Relaxed structures: amorphous SiO2/HfO2 with an oxide layer of 50% Ac and 50% Y

Each slab has the added oxide between SiO2 below and HfO2 above. Learned potentials melted, quenched and relaxed it. DFT then relaxed only its middle, for up to 12 steps.

A slab (Ac4Hf24O108Si24Y4), relaxed in r2SCAN:
164
Lattice="10.5 0 0 0 10.5 0 0 0 29" pbc="T T F"
O 6.88 1.986 5.026
O 9.453 3.037 5.015
O 0.9 5.006 5.119
O 8.8 5.603 5.24
O 7.811 8.13 5.261
O 8.746 0.333 5.399
O 3.539 5.602 5.417
O 6.226 5.941 5.519
Si 8.409 1.913 5.602
Si 9.922 4.499 5.635
O 1.839 7.519 5.63
O 4.389 0.881 5.678
O 4.967 3.49 5.724
Si 5.539 1.998 5.948
Si 2.026 5.938 5.883
Si 7.684 6.596 5.862
O 10.185 8.838 5.948
O 2.057 10.131 5.93
Si 4.941 5.082 6.035
Si 8.664 9.329 6.009
Si 1.22 8.806 6.372
Si 3.386 0.126 6.72
O 8.416 2.32 7.173
O 10.035 4.465 7.264
O 3.985 9.291 7.405
O 5.978 1.661 7.494
O 1.813 5.718 7.484
O 7.998 6.759 7.477
O 8.048 9.364 7.529
O 4.933 5.23 7.639
O 3.024 1.074 7.963
O 1.264 8.725 7.994
O 1.68 3.224 8.061
Si 0.859 4.606 8.178
O 5.887 7.891 8.188
Si 7.259 2.281 8.288
Si 7.469 8.053 8.329
Si 4.512 8.521 8.706
O 6.706 3.749 8.841
Si 2.764 2.336 8.912
Si 5.179 4.421 8.995
O 10.218 0.181 9.057
O 4.086 3.255 9.178
O 3.619 7.335 9.348
Si 0.663 9.353 9.34
O 7.937 1.693 9.574
O 0.352 4.855 9.663
O 7.9 7.67 9.809
O 4.95 9.553 9.912
O 10.293 8.207 10.047
Si 9.051 0.659 10.11
Ac 8.524 5.307 10.086
O 5.303 5.476 10.214
O 1.867 9.795 10.299
O 2.356 1.821 10.43
O 8.214 9.879 10.546
Si 4.079 6.561 10.741
Si 9.03 8.533 11.08
O 9.755 1.408 11.349
Si 2.33 0.408 11.379
O 2.982 5.712 11.462
Si 4.974 9.357 11.573
O 4.747 7.702 11.694
O 8.752 7.14 11.907
O 3.693 10.33 12
Ac 1.424 4.004 12.085
O 9.401 4.686 12.173
O 9.837 9.38 12.309
O 6.198 9.73 12.502
O 1.276 0.644 12.602
Si 10.12 0.443 12.678
Si 9.401 6.112 13.049
O 3.517 2.811 13.28
O 0.426 6.426 13.377
O 6.532 2.605 13.487
O 9.192 0.927 13.872
Si 5.01 2.587 14.055
O 8.26 5.936 14.133
O 0.837 3.41 14.23
Y 6.974 0.211 14.367
O 4.905 1.047 14.692
O 3.888 8.066 14.691
Y 1.934 7.192 14.835
Ac 8.652 3.398 14.859
Ac 5.86 6.554 14.899
O 4.714 3.792 15.132
Hf 2.624 3.315 15.239
O 2.239 5.244 15.648
Y 3.475 10.094 15.648
O 6.705 8.802 15.709
O 2.17 1.45 15.88
O 1.537 8.921 15.954
O 7.469 1.608 16.121
O 7.234 4.945 16.246
O 2.958 3.317 17.491
O 5.427 6.85 17.522
O 0.269 3.254 17.6
O 5.311 10.433 17.575
O 0.18 6.948 17.684
O 2.789 7.142 17.668
Hf 6.553 8.681 17.712
O 0.244 0.031 17.8
Y 1.678 5.201 17.789
O 2.788 10.297 17.765
Hf 6.724 1.486 17.938
Hf 1.678 1.617 17.854
O 5.848 3.367 18.02
Hf 1.438 8.671 17.97
Hf 6.754 5.302 18.079
O 7.832 7.253 18.385
O 7.811 10.085 18.384
O 8.381 1.93 19.019
O 8.44 4.909 19.06
Hf 4.211 3.401 19.241
Hf 9.504 0.094 19.291
Hf 9.728 3.395 19.303
Hf 9.537 6.759 19.263
Hf 4.065 6.965 19.257
Hf 4.103 10.374 19.338
O 3.026 1.684 19.428
O 3.129 5.14 19.406
O 2.867 8.668 19.645
O 5.483 8.654 19.618
O 10.444 8.673 19.666
O 5.539 1.507 19.765
O 0.351 1.67 19.784
O 0.344 5.153 19.758
O 5.56 5.259 19.785
O 4.366 3.406 21.418
O 9.615 3.401 21.409
O 4.366 6.906 21.417
O 9.613 6.905 21.41
O 4.367 10.409 21.417
O 9.616 10.406 21.414
O 1.646 3.408 21.605
O 6.894 3.408 21.611
O 1.645 6.906 21.609
O 6.895 6.909 21.617
O 1.646 10.405 21.608
O 6.896 10.411 21.612
Hf 0.531 1.655 21.89
Hf 5.78 1.659 21.901
Hf 0.533 5.154 21.892
Hf 5.783 5.158 21.902
Hf 0.533 8.656 21.893
Hf 5.784 8.66 21.9
Hf 3.116 3.406 23
Hf 8.371 3.406 22.998
Hf 3.119 6.905 23.001
Hf 8.373 6.906 23.001
Hf 3.119 10.405 23
Hf 8.37 10.408 23
O 1.974 1.658 23.416
O 4.416 1.656 23.377
O 7.225 1.659 23.425
O 9.668 1.657 23.37
O 1.974 5.155 23.422
O 4.417 5.157 23.376
O 7.227 5.157 23.427
O 9.669 5.154 23.366
O 1.974 8.657 23.423
O 4.417 8.655 23.373
O 7.227 8.662 23.427
O 9.669 8.651 23.369

A slab (Ac4Hf24O108Si24Y4), relaxed in r2SCAN:
164
Lattice="10.5 0 0 0 10.5 0 0 0 30" pbc="T T F"
O 8.882 0.385 5.164
O 0.942 1.291 5.258
O 3.593 0.827 5.391
O 0.524 9.231 5.387
O 6.196 0.616 5.477
O 0.556 6.672 5.619
Si 10.387 0.167 5.744
O 2.601 3.229 5.9
Si 7.65 1.052 6.01
Si 2.325 1.642 6
O 7.774 2.646 5.957
O 9.667 4.363 6.116
O 2.803 8.039 6.123
Si 1.197 8.036 6.24
O 5.389 7.23 6.306
Si 4.857 0.524 6.375
O 7.023 5.058 6.38
Si 8.195 3.984 6.736
O 4.294 5.002 6.711
Si 0.125 5.529 6.685
Si 5.708 5.776 6.968
Si 4.173 8.086 6.984
Si 2.924 4.26 7.115
O 4.696 9.592 7.076
O 1.544 5.079 7.345
O 10.269 0.291 7.355
O 7.701 0.554 7.562
O 2.305 1.253 7.604
O 4.858 1.587 7.633
O 9.619 6.216 7.779
O 0.794 8.129 7.837
O 8.339 3.732 8.333
O 8.791 8.791 8.259
Si 8.999 10.402 8.265
Si 3.509 1.893 8.51
O 3.242 3.494 8.52
O 3.883 7.493 8.478
Si 9.894 7.629 8.515
O 5.988 5.991 8.556
Si 5.349 7.388 9.236
O 6.13 8.74 9.203
O 8.843 0.396 9.765
O 3.832 1.212 9.914
Si 8.275 3.81 9.937
O 9.919 7.261 10.133
Ac 6.464 0.403 10.226
O 6.915 3.115 10.437
O 9.673 3.284 10.505
O 8.064 5.354 10.6
O 5.222 6.922 10.793
Si 8.805 6.706 11.168
Y 5.63 4.726 11.35
O 7.683 7.831 11.414
O 1.336 2.112 11.642
O 3.598 4.63 11.609
Si 0.291 3.281 11.674
O 0.957 4.783 11.664
Si 6.104 7.808 11.938
O 5.598 9.293 12.076
Ac 3.116 0.733 12.21
O 5.385 1.65 12.393
Si 2.347 5.225 12.382
O 9.283 6.264 12.732
O 2.407 6.813 12.74
O 6.07 6.575 13.017
O 9.964 3.16 13.1
O 6.287 3.902 13.366
Si 6.245 2.293 13.541
O 7.781 1.709 13.621
O 0.386 8.21 13.617
O 2.736 9.351 13.558
Si 2.03 7.98 13.82
O 2.31 4.56 13.865
Si 9.757 7.184 14.035
Si 9.119 2.477 14.245
Y 7.386 5.515 14.31
O 8.312 7.74 14.542
O 2.866 1.998 14.715
Si 2.321 3.515 15.026
O 5.769 1.887 15.079
O 9.62 1.285 15.224
O 8.551 3.677 15.221
O 10.163 6.295 15.391
O 2.154 7.539 15.418
O 0.92 3.357 15.754
Y 7.533 0.819 16.139
O 3.511 3.987 16.118
Hf 4.163 1.76 16.317
O 7.27 6.038 16.416
O 10.024 8.954 16.499
O 6.864 9.326 16.488
Hf 8.246 7.912 16.594
O 3.412 0.044 16.678
Y 9.906 4.471 16.814
Ac 0.758 0.732 16.929
Hf 0.9 7.524 16.933
O 5.793 1.177 17.65
O 8.736 0.9 17.94
O 4.699 6.345 17.891
Hf 3.537 4.692 18.018
Ac 4.744 9.06 18.038
O 1.741 5.841 18.086
O 9.58 6.88 18.057
O 3.481 2.51 18.157
O 0.52 2.98 18.227
O 8.171 4.201 18.225
O 1.761 8.83 18.182
Hf 6.625 5.663 18.295
O 7.158 7.647 18.485
O 5.378 4.093 18.831
Hf 5.138 2.069 19.289
O 1.422 0.654 19.665
O 9.787 9.503 19.744
Hf 8.505 0.554 19.844
O 4.202 0.416 19.921
Hf 8.67 7.749 19.91
Hf 1.192 2.593 19.989
O 2.805 4.236 20.047
Hf 8.741 3.833 20.065
Hf 1.32 9.184 20.106
O 7.104 2.237 20.24
Hf 1.503 5.97 20.158
O 7.528 5.757 20.286
O 2.861 7.614 20.254
O 7.251 9.415 20.335
O 9.737 2.081 20.385
O 0.087 4.529 20.404
O 0.193 7.403 20.534
O 4.8 2.412 21.435
O 4.824 5.833 21.477
O 4.784 9.262 21.665
Hf 3.88 0.544 22.008
O 8.209 0.604 22.021
O 2.333 2.369 21.996
O 8.166 4.007 22.015
O 8.233 7.597 21.956
O 2.274 9.478 22.002
Hf 3.799 4.119 22.063
O 2.344 5.796 22.088
Hf 3.851 7.553 22.084
Hf 6.74 2.336 22.346
Hf 6.739 5.839 22.345
Hf 6.739 9.337 22.349
O 5.849 0.586 22.971
O 10.325 2.327 23.002
O 5.851 4.087 22.964
O 10.324 5.832 23.005
O 5.849 7.586 22.972
O 10.323 9.331 23.014
Hf 9.261 0.584 23.718
Hf 9.263 4.085 23.706
Hf 9.261 7.585 23.714
O 2.902 0.583 23.892
Hf 1.575 2.332 23.939
O 2.904 4.087 23.89
Hf 1.576 5.833 23.941
O 2.906 7.585 23.902
Hf 1.576 9.33 23.944
O 8.047 2.334 24.065
O 8.045 5.829 24.061
O 8.045 9.331 24.071
O 0.536 0.585 24.787
O 0.536 4.08 24.778
O 0.535 7.579 24.786

A slab (Ac4Hf24O108Si24Y4), relaxed in r2SCAN:
164
Lattice="10.5 0 0 0 10.5 0 0 0 30" pbc="T T F"
O 8.595 2.858 5.458
O 0.786 3.398 5.634
O 10.207 0.818 5.722
O 5.875 2.416 5.779
O 2.65 5.409 5.796
O 3.262 2.797 5.933
O 3.583 8.041 6.006
O 1.741 9.798 5.998
Si 10.053 2.413 6.06
O 4.184 0.282 6.218
Si 2.167 3.931 6.337
Si 7.246 3.088 6.359
O 9.866 8.601 6.416
Si 4.482 1.883 6.463
Si 0.245 10.005 6.532
O 7.181 4.684 6.641
O 5.073 6.066 6.57
Si 3.532 6.531 6.61
O 7.477 7.368 6.608
Si 3.209 9.513 6.593
Si 6.567 6.095 7.144
Si 8.673 8.107 7.44
O 10.048 2.59 7.67
O 7.49 2.323 7.768
O 2.063 4.099 7.972
O 4.572 2.184 8.052
O 2.935 6.519 8.13
O 0.291 10.341 8.122
O 3.147 9.309 8.196
O 8.343 9.506 8.235
Si 8.811 2.454 8.69
O 8.938 7.068 8.709
O 6.499 6.269 8.765
Si 2.335 5.307 9.042
Si 9.527 10.202 9.132
O 8.836 1.077 9.495
Si 4.152 2.899 9.461
O 3.829 4.552 9.6
Si 7.641 6.974 9.746
Si 2.895 9.317 9.801
O 8.971 3.54 9.865
O 2.792 2.321 10.061
O 1.928 8.063 10.096
O 6.921 8.404 10.097
O 5.574 2.703 10.297
O 1.408 5.606 10.297
O 4.346 8.977 10.41
O 2.147 0.009 10.565
O 9.848 9.504 10.558
O 0.265 1.894 11.028
O 7.839 6.1 11.042
Si 5.82 9.175 11.002
O 6.121 0.255 11.13
Si 1.859 1.518 11.163
Si 1.494 6.995 11.188
Si 9.402 2.818 11.318
Ac 5.788 4.944 11.55
Si 6.307 1.791 11.576
O 7.898 2.146 11.704
O 0.022 7.328 11.766
Si 9.886 8.843 12.032
O 9.748 3.847 12.444
O 2.521 6.938 12.413
O 5.84 8.46 12.463
O 2.417 1.794 12.617
O 8.432 8.487 12.611
O 5.489 2.494 12.76
O 0.238 9.507 13.229
O 4.007 5.04 13.251
Si 7.078 8.824 13.504
O 6.864 5.178 13.598
Ac 9.252 5.758 13.614
Si 2.901 6.107 13.794
O 6.999 10.348 13.933
Y 3.676 2.742 14.1
O 1.653 5.41 14.481
O 7.034 7.681 14.64
O 3.811 6.992 14.851
Si 0.179 9.14 14.879
Hf 5.585 5.787 14.955
O 10.398 7.546 15.134
O 4.521 1.243 15.5
O 4.988 4.024 15.473
O 9.326 9.725 15.536
O 1.521 9.634 15.587
Y 7.818 0.787 15.701
O 9.046 5.409 16.092
O 9.567 2.309 16.213
Ac 3.797 9.519 16.216
O 2.77 3.058 16.418
Y 8.316 7.8 16.518
O 6.863 2.631 16.618
O 6.446 6.193 16.682
Ac 1.16 6.029 16.939
O 6.951 9.643 16.918
Hf 4.801 2.635 16.963
Hf 8.515 3.702 17.072
Y 1.125 2.199 17.494
O 2.368 7.995 17.92
O 2.479 0.365 17.983
O 10.091 7.977 18.128
O 10.477 4.134 18.151
O 10.321 0.517 18.297
O 5.069 0.734 18.266
O 4.865 4.322 18.308
O 4.948 7.882 18.375
Hf 6.132 5.968 18.612
Hf 1.127 9.462 18.614
O 7.828 4.951 18.846
O 7.45 7.616 18.823
Hf 6.259 9.488 18.798
O 8.384 2.514 18.976
O 2.58 2.604 19.333
O 2.577 5.861 19.534
Hf 3.683 0.826 19.82
Hf 3.5 7.653 19.8
Hf 9.185 0.934 19.852
Hf 3.672 4.165 19.939
Hf 9.416 4.2 19.889
Hf 9.107 7.908 19.908
O 7.884 9.875 19.85
O 2.481 9.441 20.121
O 5.04 6.071 20.376
O 10.008 6.114 20.365
O 10.36 9.468 20.374
O 4.998 9.618 20.398
O 4.857 2.473 20.46
O 10.397 2.509 20.485
O 3.803 0.789 22.042
O 9.054 0.794 22.036
O 3.799 4.292 22.039
O 9.048 4.294 22.037
O 3.802 7.792 22.042
O 9.051 7.786 22.039
O 1.079 0.787 22.238
O 6.331 0.789 22.228
O 1.077 4.289 22.242
O 6.327 4.289 22.23
O 1.079 7.782 22.24
O 6.328 7.789 22.23
Hf 5.213 2.538 22.52
Hf 10.464 2.538 22.523
Hf 5.212 6.038 22.519
Hf 10.463 6.035 22.529
Hf 5.212 9.539 22.524
Hf 10.466 9.536 22.523
Hf 2.55 0.786 23.627
Hf 7.8 0.789 23.619
Hf 2.551 4.286 23.628
Hf 7.797 4.288 23.621
Hf 2.55 7.785 23.629
Hf 7.798 7.787 23.621
O 3.843 2.538 23.993
O 6.65 2.538 24.047
O 9.091 2.54 23.992
O 3.846 6.038 23.996
O 6.651 6.039 24.045
O 9.092 6.037 24.001
O 3.844 9.541 23.999
O 6.651 9.539 24.047
O 9.092 9.541 23.989
O 1.402 2.537 24.054
O 1.403 6.036 24.06
O 1.401 9.534 24.052

A slab (Ac4Hf24O108Si24Y4), relaxed in r2SCAN:
164
Lattice="10.5 0 0 0 10.5 0 0 0 30" pbc="T T F"
O 2.804 2.815 5.49
O 8.186 3.61 5.472
O 5.684 2.677 5.638
O 4.209 0.537 5.701
O 9.304 6.249 5.728
O 0.268 4.088 5.811
O 7.726 0.898 5.856
O 0.856 7.983 5.913
Si 4.201 2.12 6.063
Si 7.235 2.443 6.146
Si 9.264 4.665 6.145
O 6.186 9.282 6.134
O 3.549 8.567 6.221
O 8.827 8.846 6.154
Si 1.425 3.113 6.382
Si 9.853 7.605 6.464
Si 4.667 9.713 6.522
Si 7.643 9.903 6.547
O 0.707 1.694 6.776
Si 2.077 8.446 6.897
O 1.689 9.894 7.501
O 4.124 2.274 7.669
O 8.797 4.752 7.7
O 7.365 2.613 7.769
O 1.978 3.761 7.767
Si 0.971 0.713 8.059
O 2.145 7.383 8.129
O 10.065 7.369 8.091
O 4.688 10.034 8.111
O 7.71 10.076 8.158
Si 2.926 2.761 8.636
Si 7.881 3.848 8.686
O 10.11 0.345 8.822
O 1.993 1.491 9.066
Si 0.854 7.152 9.094
Si 8.813 10.068 9.331
O 6.787 4.679 9.528
Si 5.15 0.016 9.648
O 6.126 1.325 9.748
O 8.474 2.82 9.844
O 3.564 3.557 9.83
O 0.877 5.731 9.87
O 8.633 8.567 9.918
O 5.963 9.242 10.229
O 0.899 8.28 10.283
O 6.74 6.867 10.523
O 8.456 0.433 10.643
Si 7.456 1.762 10.613
O 3.955 0.327 10.735
Si 7.223 8.365 10.718
Si 6.72 5.328 11.125
Si 3.835 3.916 11.351
Si 1.076 5.375 11.436
O 5.148 4.832 11.503
O 8.028 4.521 11.683
O 2.635 4.999 11.748
Si 0.915 8.314 11.911
O 0.104 4.245 11.966
Si 3.436 0.972 12.178
O 7.249 1.905 12.168
O 3.867 2.578 12.226
O 7.589 8.873 12.214
O 1.824 0.895 12.396
O 0.687 6.699 12.352
O 2.364 8.581 12.596
Si 9.162 4.114 12.743
O 10.459 9.346 12.672
O 6.638 6.133 12.803
Y 9.054 0.793 13.009
Ac 4.167 6.965 13.147
O 3.923 0.205 13.531
O 9.331 2.82 13.625
O 9.033 5.372 13.837
Si 7.246 8.868 13.778
O 5.702 8.627 14.04
Hf 1.684 10.126 14.026
Si 7.567 6.102 14.109
O 8.102 7.634 14.457
O 7.83 10.178 14.501
O 2.803 5.767 14.57
O 0.109 0.66 14.814
Y 0.666 6.232 14.842
O 6.634 5.615 15.307
O 0.968 8.467 15.345
Y 4.84 9.935 15.591
O 2.596 0.255 15.785
O 3.657 8.178 15.753
O 9.657 6.249 16.337
O 1.236 4.575 16.55
Ac 9.16 9.078 16.474
Ac 1.054 2.01 16.595
Ac 3.736 5.491 16.77
Hf 2.251 8.87 17.048
O 6.55 8.941 16.994
Y 7.577 5.711 17.247
O 0.674 10.195 17.626
O 5.849 4.424 17.797
O 1.754 7.019 17.755
O 3.882 9.896 17.911
O 8.912 4.28 18.067
Hf 0.257 5.526 18.071
O 3.458 3.432 18.438
O 4.211 7.21 18.501
O 9.579 7.26 18.479
O 8.867 0.127 18.606
Hf 5.739 8.603 18.767
O 6.873 6.82 18.992
O 0.511 3.469 19.059
O 5.742 0.259 19.291
Hf 5.344 3.619 19.475
O 1.965 9.078 19.635
Hf 0.279 10.422 19.605
O 1.876 1.297 19.672
Hf 3.658 0.144 19.809
O 7.177 2.614 19.805
O 1.83 5.47 19.825
Hf 9.052 3.511 19.88
Hf 2.85 7.229 19.913
Hf 2.319 3.444 20.032
Hf 7.587 0.469 20.068
Hf 8.474 7.352 20.066
O 7.216 8.973 20.195
O 9.638 1.62 20.517
O 4.252 2.055 20.493
O 4.489 5.104 20.475
O 9.405 5.41 20.489
O 4.357 8.81 20.517
O 9.81 8.933 20.569
O 3.112 0.115 22.13
O 8.363 0.108 22.13
O 3.108 3.604 22.126
O 8.359 3.612 22.129
O 3.114 7.109 22.125
O 8.362 7.108 22.131
O 0.389 0.108 22.328
O 5.641 0.109 22.321
O 0.387 3.609 22.326
O 5.637 3.607 22.323
O 0.39 7.107 22.319
O 5.64 7.11 22.327
Hf 4.522 1.857 22.613
Hf 9.775 1.858 22.614
Hf 4.526 5.358 22.609
Hf 9.773 5.358 22.614
Hf 4.527 8.86 22.611
Hf 9.775 8.857 22.614
Hf 1.861 0.108 23.715
Hf 7.11 0.108 23.713
Hf 1.86 3.607 23.713
Hf 7.108 3.607 23.713
Hf 1.861 7.106 23.709
Hf 7.112 7.107 23.717
O 0.712 1.859 24.141
O 3.154 1.86 24.089
O 5.961 1.857 24.14
O 8.402 1.86 24.084
O 0.714 5.361 24.139
O 3.155 5.357 24.079
O 5.963 5.358 24.138
O 8.405 5.36 24.089
O 0.714 8.855 24.14
O 3.155 8.86 24.081
O 5.964 8.862 24.141
O 8.405 8.858 24.087

A slab (Ac4Hf24O108Si24Y4), relaxed in r2SCAN:
164
Lattice="10.5 0 0 0 10.5 0 0 0 29" pbc="T T F"
O 7.322 1.73 5.02
O 6.641 9.567 5.099
O 9.236 10.458 5.128
O 0.609 8.67 5.244
O 7.77 4.581 5.337
O 7.495 7.1 5.285
O 1.306 0.767 5.488
Si 7.697 0.242 5.572
O 10.034 6.24 5.551
O 2.22 6.694 5.745
O 4.83 7.526 5.687
Si 6.352 8.117 5.831
Si 0.179 10.134 5.783
Si 7.357 3.101 5.926
Si 8.454 5.959 5.928
O 3.028 2.708 5.958
O 4.219 4.967 6.048
Si 0.727 7.261 6.045
Si 3.73 6.478 6.312
O 5.844 3.1 6.543
Si 1.938 1.7 6.66
Si 4.263 3.494 6.714
O 8.655 2.882 6.855
O 7.672 0.173 7.206
O 6.643 8.289 7.414
O 0.143 10.117 7.413
O 0.671 2.4 7.461
O 8.443 6.073 7.561
O 0.541 7.594 7.646
O 2.887 0.908 7.747
O 3.634 6.554 7.909
Si 9.725 2.888 8.042
Si 7.491 9.409 8.215
O 3.903 3.24 8.307
Si 0.024 8.908 8.494
O 10.012 4.357 8.677
O 8.922 8.778 8.66
Si 9.09 5.642 8.996
Si 2.433 0.77 9.328
O 5.438 1.304 9.346
O 9.262 1.944 9.302
Si 3.794 6.672 9.482
Si 4.496 2.556 9.641
O 6.864 9.802 9.634
O 0.908 0.754 9.708
O 3.164 9.942 9.795
O 10.153 6.492 9.879
O 0.812 8.77 9.866
O 4.666 5.442 9.976
O 7.829 5.497 9.994
O 4.625 7.943 10.03
O 3.044 2.024 10.253
O 2.342 6.62 10.258
Si 6.283 0.511 10.523
Si 0.865 7.293 10.535
Si 10.123 1.305 10.58
O 5.201 3.256 10.897
Si 4.036 9.174 10.877
O 9.475 0.094 11.42
Si 5.017 4.774 11.408
O 7.113 1.391 11.502
O 5.143 10.219 11.506
O 0.174 2.432 11.604
Si 7.803 5.894 11.591
O 8.138 7.394 11.953
O 6.305 5.423 12.099
O 0.744 7.504 12.111
O 3.319 8.722 12.235
Y 2.119 3.03 12.274
O 3.714 4.781 12.349
O 8.843 4.824 12.29
Y 9.495 8.851 12.795
O 1.058 4.854 12.941
Y 2.666 6.66 12.992
O 2.611 1.106 13.187
Si 10.002 4.95 13.41
Ac 8.197 1.662 13.588
Hf 4.283 10.028 13.722
O 0.207 0.076 14.071
O 9.803 6.31 14.275
Si 1.657 0.639 14.438
O 9.727 3.692 14.433
O 5.071 8.487 14.399
O 5.673 0.707 14.534
O 8.278 9.67 14.451
O 2.447 6.86 14.98
O 2.655 10.017 15.114
O 7.045 3.161 15.364
O 1.467 1.901 15.453
O 3.942 2.916 15.506
Hf 0.696 6.482 15.77
O 0.34 8.442 15.789
O 9.179 1.444 16.06
Hf 5.601 2.081 16.06
Hf 10.471 2.933 16.145
Hf 9.463 9.937 16.088
Y 6.067 8.974 16.294
O 1.448 4.488 16.382
Ac 7.449 5.317 16.628
Hf 2.05 9.008 17.018
O 9.799 5.788 17.112
O 5.979 6.998 17.239
O 4.045 9.074 17.227
Hf 3.076 3.283 17.272
O 8.086 9.284 17.283
O 5.779 0.53 17.476
O 0.529 10.296 17.567
O 5.14 3.405 17.708
O 1.663 7.108 17.699
O 2.917 1.502 18.067
O 10.445 3.328 18.11
Hf 0.799 5.298 18.479
O 7.677 4.284 18.738
O 2.685 4.708 18.678
Hf 4.278 0.115 18.836
Ac 4.225 6.93 18.99
O 2.521 9.452 19.11
Hf 6.022 3.341 19.577
Hf 0.824 10.393 19.621
O 7.65 1.967 19.703
Hf 9.189 3.265 19.69
Ac 7.693 10.065 19.661
O 5.241 9.063 19.851
O 10.078 9.02 20.036
O 4.982 1.615 20.052
O 10.272 1.554 20.1
O 5.182 5.06 20.109
O 10.174 5.063 20.079
O 6.442 3.438 21.746
O 6.443 6.935 21.744
O 6.444 10.436 21.745
O 1.194 3.433 21.753
O 1.195 6.939 21.751
O 1.195 10.435 21.756
O 3.913 3.436 21.937
O 9.167 3.438 21.945
O 3.917 6.937 21.945
O 9.166 6.939 21.94
O 3.916 10.439 21.938
O 9.169 10.436 21.946
Hf 5.032 1.688 22.225
Hf 10.284 1.687 22.237
Hf 5.03 5.186 22.227
Hf 10.28 5.19 22.231
Hf 5.033 8.688 22.225
Hf 10.285 8.687 22.236
Hf 2.446 3.435 23.335
Hf 7.694 3.436 23.332
Hf 2.446 6.936 23.336
Hf 7.693 6.936 23.33
Hf 2.451 10.436 23.337
Hf 7.696 10.435 23.332
O 1.152 1.688 23.713
O 6.4 1.689 23.699
O 1.149 5.191 23.704
O 6.396 5.187 23.702
O 1.154 8.686 23.711
O 6.401 8.688 23.7
O 3.596 1.687 23.754
O 8.841 1.686 23.758
O 3.591 5.183 23.756
O 8.839 5.189 23.755
O 3.597 8.69 23.755
O 8.842 8.684 23.758

A slab (Ac4Hf24O108Si24Y4), relaxed in r2SCAN:
164
Lattice="10.5 0 0 0 10.5 0 0 0 30" pbc="T T F"
O 2.17 0.05 5.501
O 4.675 0.869 5.526
O 9.89 1.242 5.46
O 7.197 1.579 5.703
O 4.207 8.718 5.862
O 5.341 3.475 5.981
Si 3.661 10.243 6.13
Si 0.76 0.581 6.153
Si 5.706 1.906 6.246
O 4.379 6.017 6.24
O 2.787 3.875 6.342
Si 8.631 1.666 6.453
Si 4.265 4.461 6.695
Si 4.683 7.5 6.853
O 0.191 9.733 6.86
O 8.65 3.185 7.042
O 0.354 4.46 7.011
O 1.183 1.843 7.078
O 6.298 7.531 7.114
Si 1.56 3.396 7.29
O 8.454 5.859 7.417
Si 9.352 4.511 7.646
O 8.646 0.603 7.696
O 3.704 10.429 7.756
O 5.608 1.663 7.863
Si 7.62 7.162 8.001
O 8.622 8.437 7.998
Si 9.533 9.768 8.002
O 3.813 7.754 8.208
O 4.452 4.374 8.319
Si 4.726 0.668 8.786
O 2.054 3.38 8.835
O 9.582 4.357 9.242
O 7.123 6.602 9.446
Si 3.262 4.327 9.471
O 10.095 9.615 9.533
Si 3.123 7.485 9.629
O 1.694 8.209 9.594
O 3.906 1.659 9.764
O 2.886 5.894 9.782
O 5.42 10.098 9.78
O 10.081 6.846 10.206
Si 0.291 8.375 10.363
Si 9.989 5.268 10.488
O 3.518 3.726 10.93
Si 7.07 6.024 10.947
O 3.923 8.22 10.867
O 5.936 4.86 11.108
Si 4.664 9.667 11.177
Si 3.502 2.036 11.333
O 8.498 4.984 11.255
O 0.646 4.612 11.409
O 3.574 0.281 11.732
O 1.863 2.16 11.886
O 0.354 8.656 11.93
O 7.184 7.103 12.044
O 5.762 9.467 12.316
O 4.855 2.474 12.398
Si 5.648 3.933 12.415
Si 0.893 3.349 12.455
O 9.749 2.964 12.735
Si 8.645 4.229 12.818
O 7.184 3.514 12.967
O 5.045 4.81 13.644
O 9.161 5.437 13.637
Ac 8.871 7.835 13.617
Ac 1.971 9.353 13.749
O 1.478 3.751 13.909
Si 5.913 9.805 13.911
O 6.864 0.639 14.067
O 10.193 10.063 14.504
O 6.674 8.581 14.618
O 4.466 10.138 14.557
Y 8.874 1.419 14.861
Y 5.292 2.026 14.92
O 0.556 7.483 14.935
O 2.911 1.745 14.988
Si 1.671 2.789 15.242
Si 5.345 5.292 15.196
O 6.905 5.585 15.49
O 0.35 1.972 15.64
O 4.41 6.444 15.846
O 7.409 2.703 16.038
O 4.827 3.983 16.068
O 9.629 4.64 16.064
O 2.014 9.264 16.221
O 8.919 7.898 16.298
Hf 10.409 6.398 16.51
Hf 10.285 9.484 16.47
O 2.065 3.59 16.594
O 8.664 0.172 16.678
O 5.224 1.155 16.826
Y 3.22 0.503 16.883
Ac 6.424 7.938 16.913
Hf 7.929 4.454 16.997
O 1.849 6.083 17.152
Hf 3.495 4.911 17.369
Hf 2.507 7.894 17.814
O 4.115 9.133 17.784
Y 7.133 1.22 17.864
O 0.447 8.113 18.002
O 0.626 0.198 18.053
O 6.428 5.644 18.087
O 9.189 5.85 18.179
O 8.712 2.992 18.441
O 3.975 6.502 18.648
Ac 0.723 2.616 18.725
O 6.31 9.769 18.788
O 3.149 3.675 18.909
O 3.28 1.025 19.127
O 6.234 2.734 19.304
O 2.396 8.841 19.692
Hf 4.234 9.755 19.741
Hf 0.574 9.61 19.78
Hf 5.768 6.141 19.891
O 7.602 7.617 19.942
O 8.041 0.82 20.085
Hf 4.419 2.625 20.05
Hf 9.128 6.207 20.103
Hf 8.061 3.029 20.331
O 7.484 4.95 20.406
O 10.021 4.299 20.54
Hf 7.221 9.57 20.52
O 0.28 0.885 20.613
O 10.22 7.942 20.613
O 5.239 8.141 20.633
O 5.274 0.727 20.727
O 4.931 4.507 20.696
O 3.724 2.672 22.265
O 8.975 2.666 22.261
O 3.717 6.181 22.269
O 8.969 6.176 22.262
O 3.715 9.679 22.266
O 8.965 9.677 22.26
O 1.002 2.674 22.453
O 6.252 2.674 22.453
O 0.995 6.176 22.46
O 6.244 6.177 22.463
O 0.993 9.677 22.46
O 6.243 9.675 22.462
Hf 5.13 0.926 22.749
Hf 10.381 0.926 22.746
Hf 5.135 4.423 22.75
Hf 10.386 4.421 22.744
Hf 10.38 7.927 22.746
Hf 5.128 7.927 22.754
Hf 2.468 2.674 23.848
Hf 7.719 2.671 23.845
Hf 7.719 6.174 23.847
Hf 7.716 9.674 23.846
Hf 2.466 6.176 23.851
Hf 2.464 9.677 23.85
O 3.759 0.926 24.223
O 9.009 0.921 24.219
O 3.763 4.425 24.219
O 9.013 4.42 24.213
O 3.757 7.931 24.226
O 9.009 7.926 24.217
O 1.316 0.929 24.275
O 6.569 0.927 24.274
O 1.322 4.423 24.274
O 6.574 4.422 24.274
O 1.317 7.926 24.274
O 6.569 7.925 24.277
